Relaxed point defects in Th3MnSi5 (Fdd2)

Each is one defect in a periodic cell, named by the atoms that it adds and removes. Nearby atoms may have rearranged, and its site needn't be the most stable one. Unless it was free, the lattice is the bulk crystal's, which may come from another functional.

One Mn vacancy (Mn7Si40Th24, net moment 2.9 μB), relaxed in r2SCAN:
71
Lattice="0.007 8.7827 7.1764 -8.811 -0.0125 7.1831 5.8663 0.0014 14.3568" pbc="T T T"
Th -1.434 1.461 3.591
Si -4.409 1.411 4.812
Si 1.431 1.362 4.857
Si -2.873 2.868 5.991
Si -0.022 5.884 5.974
Th 2.942 0.003 7.22
Th -5.835 2.917 7.174
Th 0.036 2.929 7.167
Th 0.009 8.778 7.215
Si -0.001 -0.003 8.242
Si -5.879 -0.01 8.33
Si -2.935 2.975 8.405
Si 0.007 5.808 8.393
Si -1.425 1.468 9.548
Si -7.307 1.47 9.606
Mn -4.403 4.39 9.573
Mn 1.466 4.39 9.564
Si -1.491 7.289 9.595
Th -4.38 1.455 10.763
Th 1.491 1.453 10.76
Th -7.334 4.369 10.816
Th -1.472 4.393 10.809
Th -4.416 7.315 10.763
Th 1.439 7.315 10.762
Si -4.404 4.381 11.927
Si 1.471 4.375 11.916
Si -1.474 1.411 11.98
Si 4.399 1.414 11.992
Si -1.422 7.414 12.03
Mn -2.938 -0.004 13.145
Si -2.947 5.899 13.145
Si -5.86 2.871 13.153
Si 0.027 2.901 13.156
Si 2.873 5.912 13.163
Mn -5.863 8.769 13.153
Th -2.918 2.933 14.343
Th -5.897 5.833 14.345
Th -0.035 5.853 14.346
Th -0.003 0.001 14.401
Th 2.96 2.933 14.352
Th -2.946 8.772 14.406
Si -2.938 0.006 15.495
Si 2.953 0.003 15.506
Si -5.872 2.968 15.569
Si -0.006 2.983 15.57
Si -2.946 5.795 15.566
Si 2.934 5.798 15.579
Mn -1.47 4.398 16.746
Mn 4.396 4.378 16.749
Si 1.421 7.307 16.726
Si -4.374 1.482 16.756
Si 1.504 1.483 16.756
Si -4.445 7.278 16.757
Th -1.442 1.463 17.943
Th -1.493 7.313 17.94
Th 4.372 7.32 17.936
Th -4.414 4.385 17.996
Th 1.472 4.389 17.997
Si -1.473 4.386 19.095
Si 4.397 4.402 19.099
Si -4.397 7.356 19.167
Si 1.47 7.363 19.161
Si -2.911 2.896 20.347
Si -0.036 5.877 20.337
Mn 2.936 8.777 20.331
Th -2.98 5.847 21.536
Th 2.909 5.84 21.527
Si -0.001 5.796 22.75
Si -2.933 2.957 22.766
Si -1.51 7.281 23.925
Si -1.463 7.361 26.339
